Relaxed structures from a DFT study of EtSH adsorbed on bare monoclinic HfO2(001)

They can include metastable forms and reference structures, such as a clean host or a free molecule. Learned potentials proposed many of the starting structures, and made any amorphous part.

A slab (C2H6Hf32O64S), relaxed in r2SCAN+rVV10 with the first 24 atoms held:
105
Lattice="10.179 0 0 0 10.3684 0 0 0 31" pbc="T T F"
O 4.043 3.686 5
O 9.132 3.686 5
O 4.043 8.87 5
O 9.132 8.87 5
O 1.29 1.035 5.263
O 6.38 1.035 5.263
O 1.29 6.219 5.263
O 6.38 6.219 5.263
Hf 2.806 4.949 5.895
Hf 7.896 4.949 5.895
Hf 2.806 10.133 5.895
Hf 7.896 10.133 5.895
Hf 0.106 2.399 6.099
Hf 5.196 2.399 6.099
Hf 0.106 7.583 6.099
Hf 5.196 7.583 6.099
O 1.55 3.67 6.667
O 6.64 3.67 6.667
O 1.55 8.854 6.667
O 6.64 8.854 6.667
O 3.633 1.3 6.998
O 8.723 1.3 6.998
O 3.633 6.484 6.998
O 8.723 6.484 6.998
O 3.925 3.965 7.594
O 9.014 3.968 7.594
O 3.923 9.152 7.597
O 9.017 9.15 7.59
O 0.875 1.598 7.987
O 5.961 1.604 7.989
O 0.874 6.784 7.984
O 5.964 6.784 7.986
Hf 2.463 2.816 8.475
Hf 7.551 2.817 8.471
Hf 2.461 8 8.472
Hf 7.555 7.999 8.469
Hf 4.743 0.241 8.82
Hf 9.835 0.236 8.817
Hf 4.747 5.42 8.815
Hf 9.833 5.425 8.818
O 1.227 4.178 9.29
O 6.319 4.176 9.295
O 1.225 9.357 9.298
O 6.327 9.373 9.28
O 3.191 1.317 9.732
O 8.286 1.323 9.726
O 3.199 6.504 9.721
O 8.287 6.507 9.723
O 3.584 3.853 10.21
O 8.671 3.865 10.209
O 3.586 9.047 10.213
O 8.687 9.05 10.2
O 0.472 6.204 10.644
O 5.551 6.186 10.645
O 0.461 1.01 10.653
O 5.547 1.004 10.658
Hf 7.128 4.95 11.12
Hf 2.046 4.953 11.113
Hf 2.045 10.139 11.121
Hf 7.134 10.133 11.107
Hf 4.311 2.362 11.487
Hf 9.404 2.377 11.463
Hf 4.322 7.554 11.461
Hf 9.432 7.574 11.467
O 0.799 3.612 11.945
O 5.933 8.744 11.909
O 5.896 3.595 11.957
O 0.844 8.777 11.975
O 7.925 1.236 12.345
O 2.858 6.409 12.339
O 7.959 6.42 12.338
O 2.842 1.212 12.361
O 3.142 3.888 12.91
O 8.231 3.899 12.931
O 8.263 9.081 12.893
O 3.172 9.068 12.955
O 0.116 1.544 13.28
O 5.206 1.532 13.309
O 0.155 6.732 13.292
O 5.234 6.707 13.268
Hf 1.566 2.819 13.827
Hf 6.661 2.795 13.837
Hf 6.718 7.957 13.784
Hf 1.595 8.004 13.877
Hf 9.028 0.262 14.028
Hf 3.982 5.409 14.016
Hf 9.073 5.431 14.031
Hf 3.952 0.222 14.097
O 5.602 9.36 14.611
O 0.387 4.174 14.691
O 5.488 4.161 14.689
O 0.342 9.361 14.666
O 2.733 1.608 14.932
O 2.745 6.635 14.941
O 7.839 6.682 14.942
O 7.807 1.521 14.957
S 2.929 9.29 16.337
H 4.807 7.972 16.728
H 2.628 0.078 16.952
H 5.717 10.274 16.963
C 4.305 8.694 17.371
C 5.244 9.794 17.82
H 3.855 8.159 18.207
H 4.722 0.178 18.413
H 6.031 9.364 18.443

A slab (C2H6Hf32O64S), relaxed in r2SCAN+rVV10 with the first 24 atoms held:
105
Lattice="10.179 0 0 0 10.3684 0 0 0 31" pbc="T T F"
O 4.043 3.686 5
O 9.132 3.686 5
O 4.043 8.87 5
O 9.132 8.87 5
O 1.29 1.035 5.263
O 6.38 1.035 5.263
O 1.29 6.219 5.263
O 6.38 6.219 5.263
Hf 2.806 4.949 5.895
Hf 7.896 4.949 5.895
Hf 2.806 10.133 5.895
Hf 7.896 10.133 5.895
Hf 0.106 2.399 6.099
Hf 5.196 2.399 6.099
Hf 0.106 7.583 6.099
Hf 5.196 7.583 6.099
O 1.55 3.67 6.667
O 6.64 3.67 6.667
O 1.55 8.854 6.667
O 6.64 8.854 6.667
O 3.633 1.3 6.998
O 8.723 1.3 6.998
O 3.633 6.484 6.998
O 8.723 6.484 6.998
O 3.924 3.965 7.595
O 9.015 3.967 7.593
O 3.924 9.152 7.597
O 9.019 9.151 7.588
O 0.873 1.603 7.988
O 5.959 1.605 7.991
O 0.874 6.786 7.984
O 5.963 6.785 7.988
Hf 2.462 2.817 8.476
Hf 7.552 2.817 8.471
Hf 2.46 8.003 8.474
Hf 7.556 8.001 8.466
Hf 4.743 0.24 8.82
Hf 9.834 0.238 8.817
Hf 4.745 5.42 8.816
Hf 9.835 5.425 8.816
O 1.23 4.181 9.29
O 6.318 4.175 9.293
O 1.233 9.369 9.29
O 6.328 9.377 9.274
O 3.19 1.316 9.733
O 8.283 1.324 9.727
O 3.198 6.505 9.727
O 8.287 6.509 9.722
O 3.582 3.852 10.216
O 8.671 3.865 10.208
O 3.589 9.048 10.215
O 8.687 9.052 10.192
O 0.471 6.203 10.638
O 5.544 6.176 10.649
O 0.459 1.013 10.651
O 5.54 0.996 10.667
Hf 7.126 4.944 11.12
Hf 2.045 4.956 11.117
Hf 7.133 10.127 11.106
Hf 2.053 10.154 11.117
Hf 4.311 2.361 11.492
Hf 9.402 2.376 11.466
Hf 4.324 7.554 11.463
Hf 9.422 7.568 11.455
O 0.799 3.612 11.941
O 5.951 8.72 11.896
O 0.847 8.774 11.943
O 5.902 3.585 11.959
O 7.928 1.222 12.347
O 7.953 6.413 12.332
O 2.827 1.236 12.365
O 2.844 6.427 12.354
O 3.144 3.911 12.918
O 8.233 3.889 12.931
O 8.277 9.069 12.893
O 3.179 9.092 12.957
O 0.115 1.542 13.281
O 5.198 1.539 13.324
O 0.151 6.724 13.266
O 5.227 6.701 13.272
Hf 1.578 2.811 13.823
Hf 6.655 2.802 13.845
Hf 6.731 7.94 13.783
Hf 1.592 8.004 13.82
Hf 9.025 0.261 14.025
Hf 3.971 5.425 14.039
Hf 9.087 5.418 14.024
Hf 3.956 0.226 14.132
O 5.629 9.353 14.582
O 0.409 4.18 14.688
O 5.475 4.175 14.686
O 0.38 9.353 14.654
O 7.82 1.531 14.948
O 2.727 1.613 14.94
O 7.861 6.666 14.937
O 2.744 6.7 14.965
H 3.291 8.164 16.177
S 3.531 9.454 16.561
H 1.286 10.275 16.568
H 1.067 7.877 17.259
C 1.927 9.857 17.34
C 1.303 8.644 17.999
H 2.17 0.267 18.064
H 0.371 8.932 18.488
H 1.963 8.205 18.748

A slab (C2H6Hf32O64S), relaxed in r2SCAN+rVV10 with the first 24 atoms held:
105
Lattice="10.179 0 0 0 10.3684 0 0 0 31" pbc="T T F"
O 4.043 3.686 5
O 9.132 3.686 5
O 4.043 8.87 5
O 9.132 8.87 5
O 1.29 1.035 5.263
O 6.38 1.035 5.263
O 1.29 6.219 5.263
O 6.38 6.219 5.263
Hf 2.806 4.949 5.895
Hf 7.896 4.949 5.895
Hf 2.806 10.133 5.895
Hf 7.896 10.133 5.895
Hf 0.106 2.399 6.099
Hf 5.196 2.399 6.099
Hf 0.106 7.583 6.099
Hf 5.196 7.583 6.099
O 1.55 3.67 6.667
O 6.64 3.67 6.667
O 1.55 8.854 6.667
O 6.64 8.854 6.667
O 3.633 1.3 6.998
O 8.723 1.3 6.998
O 3.633 6.484 6.998
O 8.723 6.484 6.998
O 3.924 3.965 7.595
O 9.014 3.967 7.593
O 3.924 9.152 7.597
O 9.018 9.151 7.588
O 0.873 1.603 7.988
O 5.959 1.606 7.991
O 0.874 6.786 7.984
O 5.963 6.785 7.989
Hf 2.462 2.817 8.476
Hf 7.552 2.817 8.471
Hf 2.46 8.003 8.474
Hf 7.555 8.001 8.466
Hf 4.743 0.24 8.82
Hf 9.834 0.238 8.817
Hf 4.745 5.42 8.816
Hf 9.834 5.425 8.816
O 1.23 4.182 9.29
O 6.317 4.176 9.293
O 1.232 9.37 9.29
O 6.328 9.377 9.274
O 3.189 1.316 9.733
O 8.283 1.324 9.727
O 3.197 6.505 9.727
O 8.287 6.509 9.722
O 3.582 3.852 10.216
O 8.671 3.865 10.208
O 3.589 9.048 10.215
O 8.687 9.052 10.192
O 0.471 6.203 10.637
O 5.544 6.177 10.649
O 0.459 1.013 10.651
O 5.54 0.996 10.667
Hf 7.125 4.945 11.119
Hf 2.045 4.957 11.117
Hf 7.133 10.128 11.106
Hf 2.053 10.155 11.117
Hf 4.311 2.362 11.492
Hf 9.402 2.377 11.466
Hf 4.323 7.554 11.463
Hf 9.421 7.569 11.455
O 0.798 3.612 11.94
O 5.95 8.72 11.895
O 0.847 8.775 11.943
O 5.902 3.586 11.959
O 7.928 1.223 12.347
O 7.952 6.413 12.332
O 2.827 1.237 12.365
O 2.843 6.428 12.354
O 3.144 3.912 12.918
O 8.232 3.89 12.931
O 8.277 9.069 12.892
O 3.178 9.093 12.958
O 0.114 1.542 13.282
O 5.198 1.54 13.323
O 0.151 6.724 13.266
O 5.226 6.702 13.272
Hf 1.578 2.811 13.823
Hf 6.654 2.803 13.845
Hf 6.731 7.94 13.782
Hf 1.591 8.005 13.82
Hf 9.024 0.262 14.024
Hf 3.97 5.426 14.039
Hf 9.087 5.418 14.024
Hf 3.957 0.226 14.132
O 5.63 9.354 14.582
O 0.409 4.181 14.687
O 5.474 4.176 14.686
O 0.378 9.353 14.653
O 7.82 1.533 14.948
O 2.728 1.614 14.94
O 7.861 6.667 14.937
O 2.743 6.701 14.965
H 3.277 8.165 16.178
S 3.525 9.453 16.56
H 1.278 10.264 16.559
H 1.068 7.887 17.315
C 1.924 9.871 17.339
H 2.168 0.301 18.039
C 1.309 8.673 18.033
H 0.381 8.971 18.523
H 1.977 8.255 18.788

A slab (C2H6Hf32O64S), relaxed in r2SCAN+rVV10 with the first 24 atoms held:
105
Lattice="10.179 0 0 0 10.3684 0 0 0 31" pbc="T T F"
O 4.043 3.686 5
O 9.132 3.686 5
O 4.043 8.87 5
O 9.132 8.87 5
O 1.29 1.035 5.263
O 6.38 1.035 5.263
O 1.29 6.219 5.263
O 6.38 6.219 5.263
Hf 2.806 4.949 5.895
Hf 7.896 4.949 5.895
Hf 2.806 10.133 5.895
Hf 7.896 10.133 5.895
Hf 0.106 2.399 6.099
Hf 5.196 2.399 6.099
Hf 0.106 7.583 6.099
Hf 5.196 7.583 6.099
O 1.55 3.67 6.667
O 6.64 3.67 6.667
O 1.55 8.854 6.667
O 6.64 8.854 6.667
O 3.633 1.3 6.998
O 8.723 1.3 6.998
O 3.633 6.484 6.998
O 8.723 6.484 6.998
O 3.925 3.967 7.593
O 9.014 3.965 7.595
O 3.929 9.151 7.587
O 9.014 9.152 7.597
O 0.87 1.605 7.991
O 5.963 1.602 7.987
O 0.873 6.785 7.988
O 5.964 6.786 7.984
Hf 2.463 2.816 8.47
Hf 7.551 2.816 8.476
Hf 2.466 8 8.466
Hf 7.55 8.002 8.474
Hf 4.744 0.238 8.817
Hf 9.833 0.24 8.82
Hf 4.745 5.424 8.816
Hf 9.835 5.419 8.816
O 1.228 4.175 9.293
O 6.32 4.181 9.29
O 1.239 9.376 9.274
O 6.322 9.369 9.29
O 3.194 1.323 9.727
O 8.279 1.315 9.733
O 3.198 6.508 9.722
O 8.287 6.505 9.727
O 3.582 3.864 10.208
O 8.672 3.851 10.216
O 8.679 9.047 10.215
O 3.598 9.051 10.192
O 0.455 6.176 10.649
O 5.561 6.202 10.637
O 0.451 0.995 10.667
O 5.549 1.012 10.651
Hf 2.036 4.944 11.119
Hf 7.135 4.955 11.117
Hf 2.044 10.127 11.106
Hf 7.143 10.154 11.117
Hf 4.313 2.376 11.466
Hf 9.401 2.361 11.493
Hf 4.332 7.567 11.454
Hf 9.413 7.553 11.463
O 5.889 3.611 11.941
O 0.862 8.718 11.895
O 5.938 8.774 11.943
O 0.813 3.584 11.959
O 2.839 1.221 12.347
O 2.864 6.412 12.332
O 7.917 1.235 12.365
O 7.934 6.426 12.354
O 3.144 3.888 12.931
O 8.234 3.91 12.918
O 3.189 9.068 12.892
O 8.269 9.091 12.958
O 0.109 1.538 13.324
O 5.205 1.541 13.281
O 0.138 6.7 13.272
O 5.241 6.723 13.266
Hf 1.565 2.801 13.845
Hf 6.669 2.809 13.823
Hf 1.643 7.938 13.782
Hf 6.682 8.003 13.82
Hf 3.936 0.26 14.024
Hf 3.999 5.417 14.024
Hf 9.062 5.424 14.039
Hf 9.047 0.224 14.132
O 0.542 9.353 14.581
O 0.386 4.174 14.686
O 5.5 4.179 14.688
O 5.469 9.351 14.653
O 2.731 1.531 14.948
O 7.817 1.611 14.94
O 2.772 6.665 14.937
O 7.834 6.698 14.965
H 8.383 8.157 16.17
S 8.624 9.445 16.558
H 6.367 10.232 16.567
H 6.195 7.847 17.32
C 7.022 9.844 17.343
H 7.259 0.276 18.044
C 6.424 8.637 18.038
H 5.491 8.922 18.527
H 7.098 8.23 18.792

A slab (C2H6Hf32O64S), relaxed in r2SCAN+rVV10 with the first 24 atoms held:
105
Lattice="10.179 0 0 0 10.3684 0 0 0 31" pbc="T T F"
O 4.043 3.686 5
O 9.132 3.686 5
O 4.043 8.87 5
O 9.132 8.87 5
O 1.29 1.035 5.263
O 6.38 1.035 5.263
O 1.29 6.219 5.263
O 6.38 6.219 5.263
Hf 2.806 4.949 5.895
Hf 7.896 4.949 5.895
Hf 2.806 10.133 5.895
Hf 7.896 10.133 5.895
Hf 0.106 2.399 6.099
Hf 5.196 2.399 6.099
Hf 0.106 7.583 6.099
Hf 5.196 7.583 6.099
O 1.55 3.67 6.667
O 6.64 3.67 6.667
O 1.55 8.854 6.667
O 6.64 8.854 6.667
O 3.633 1.3 6.998
O 8.723 1.3 6.998
O 3.633 6.484 6.998
O 8.723 6.484 6.998
O 3.923 3.968 7.593
O 9.018 3.965 7.587
O 3.925 9.149 7.593
O 9.015 9.154 7.592
O 0.875 1.597 7.982
O 5.964 1.596 7.986
O 0.877 6.779 7.986
O 5.962 6.787 7.987
Hf 2.462 2.813 8.472
Hf 7.559 2.81 8.466
Hf 2.462 8.002 8.476
Hf 7.554 7.999 8.469
Hf 4.748 0.232 8.82
Hf 9.833 0.242 8.818
Hf 4.745 5.423 8.814
Hf 9.834 5.419 8.817
O 1.214 4.157 9.308
O 6.329 4.188 9.273
O 1.223 9.365 9.29
O 6.318 9.353 9.3
O 3.192 1.312 9.729
O 8.287 1.319 9.721
O 3.186 6.489 9.729
O 8.288 6.505 9.725
O 3.584 3.849 10.2
O 8.69 3.86 10.191
O 3.579 9.027 10.202
O 8.672 9.05 10.2
O 5.549 1.002 10.645
O 0.464 6.201 10.646
O 0.483 1.038 10.651
O 5.547 6.186 10.654
Hf 7.123 4.932 11.1
Hf 2.061 4.968 11.107
Hf 2.052 10.142 11.111
Hf 7.131 10.141 11.116
Hf 4.305 2.363 11.471
Hf 9.447 2.405 11.475
Hf 4.304 7.534 11.495
Hf 9.408 7.569 11.455
O 5.928 3.536 11.892
O 0.798 8.806 11.943
O 0.822 3.66 12.023
O 5.849 8.838 11.981
O 7.989 1.236 12.326
O 7.889 6.446 12.338
O 2.889 1.18 12.374
O 2.823 6.394 12.358
O 8.243 3.907 12.847
O 3.179 3.879 12.917
O 3.163 9.017 12.878
O 8.235 9.081 12.901
O 5.261 1.498 13.275
O 0.187 1.578 13.331
O 0.092 6.728 13.278
O 5.2 6.719 13.305
Hf 6.736 2.767 13.78
Hf 6.694 7.932 13.806
Hf 1.561 7.984 13.825
Hf 4.123 0.069 13.944
Hf 1.545 2.965 13.905
Hf 9.098 0.245 14.015
Hf 8.964 5.468 14.002
Hf 3.951 5.372 14.139
O 5.658 4.196 14.57
O 0.193 4.178 14.651
O 0.384 9.345 14.689
O 5.546 9.307 14.713
O 7.861 1.482 14.927
O 2.764 6.835 14.913
O 2.759 1.183 15
O 7.798 6.727 14.973
H 2.879 1.502 15.907
S 2.895 3.916 16.06
H 1.211 5.573 16.419
C 1.759 4.913 17.087
H 0.197 3.435 17.258
H 2.399 5.529 17.719
C 0.836 4.035 17.908
H 0.192 4.657 18.535
H 1.398 3.365 18.56

A slab (C2H6Hf32O64S), relaxed in r2SCAN+rVV10 with the first 24 atoms held:
105
Lattice="10.179 0 0 0 10.3684 0 0 0 31" pbc="T T F"
O 4.043 3.686 5
O 9.132 3.686 5
O 4.043 8.87 5
O 9.132 8.87 5
O 1.29 1.035 5.263
O 6.38 1.035 5.263
O 1.29 6.219 5.263
O 6.38 6.219 5.263
Hf 2.806 4.949 5.895
Hf 7.896 4.949 5.895
Hf 2.806 10.133 5.895
Hf 7.896 10.133 5.895
Hf 0.106 2.399 6.099
Hf 5.196 2.399 6.099
Hf 0.106 7.583 6.099
Hf 5.196 7.583 6.099
O 1.55 3.67 6.667
O 6.64 3.67 6.667
O 1.55 8.854 6.667
O 6.64 8.854 6.667
O 3.633 1.3 6.998
O 8.723 1.3 6.998
O 3.633 6.484 6.998
O 8.723 6.484 6.998
O 3.924 3.969 7.589
O 9.02 3.964 7.589
O 3.926 9.147 7.59
O 9.014 9.156 7.592
O 0.873 1.599 7.986
O 5.962 1.598 7.987
O 0.875 6.781 7.993
O 5.962 6.788 7.987
Hf 2.465 2.811 8.468
Hf 7.561 2.805 8.467
Hf 2.463 8.004 8.476
Hf 7.554 7.997 8.467
Hf 4.752 0.226 8.817
Hf 9.825 0.247 8.821
Hf 4.74 5.426 8.814
Hf 9.84 5.412 8.822
O 1.218 4.152 9.313
O 6.336 4.194 9.266
O 6.321 9.349 9.301
O 1.223 9.369 9.295
O 3.199 1.312 9.723
O 8.271 1.305 9.716
O 3.192 6.502 9.726
O 8.289 6.502 9.727
O 3.592 3.862 10.187
O 8.701 3.855 10.2
O 3.576 9.034 10.199
O 8.675 9.043 10.199
O 5.549 0.992 10.644
O 0.467 1.032 10.659
O 0.456 6.183 10.665
O 5.547 6.186 10.658
Hf 2.048 4.94 11.13
Hf 7.134 4.938 11.083
Hf 2.044 10.143 11.103
Hf 7.143 10.148 11.116
Hf 4.332 2.384 11.442
Hf 9.473 2.425 11.514
Hf 4.295 7.533 11.488
Hf 9.407 7.567 11.455
O 5.963 3.529 11.869
O 0.792 8.797 11.935
O 5.846 8.839 11.975
O 0.867 3.618 12.059
O 2.816 1.285 12.341
O 7.981 1.254 12.335
O 7.885 6.442 12.339
O 2.825 6.382 12.352
O 3.254 3.858 12.896
O 8.268 3.911 12.875
O 3.136 9.063 12.863
O 8.218 9.095 12.897
O 5.223 1.535 13.264
O 0.076 6.729 13.299
O 5.174 6.746 13.313
O 0.169 1.577 13.357
Hf 6.733 2.766 13.771
Hf 1.551 7.999 13.827
Hf 6.64 7.995 13.811
Hf 1.826 2.637 13.868
Hf 4.079 0.111 13.976
Hf 9.076 0.249 14.031
Hf 8.892 5.525 13.998
Hf 3.959 5.367 14.134
O 5.701 4.255 14.544
O 0.17 4.167 14.746
O 0.344 9.332 14.689
O 5.528 9.327 14.751
O 2.718 1.146 14.906
O 7.83 1.488 14.937
O 2.729 6.811 14.893
O 7.763 6.766 14.97
H 0.58 4.343 15.61
H 5.129 1.879 16.019
S 2.755 3.967 16.039
H 5.64 3.302 16.928
C 4.999 2.422 16.959
H 2.922 1.891 17.165
C 3.551 2.779 17.196
H 5.343 1.761 17.757
H 3.436 3.257 18.169
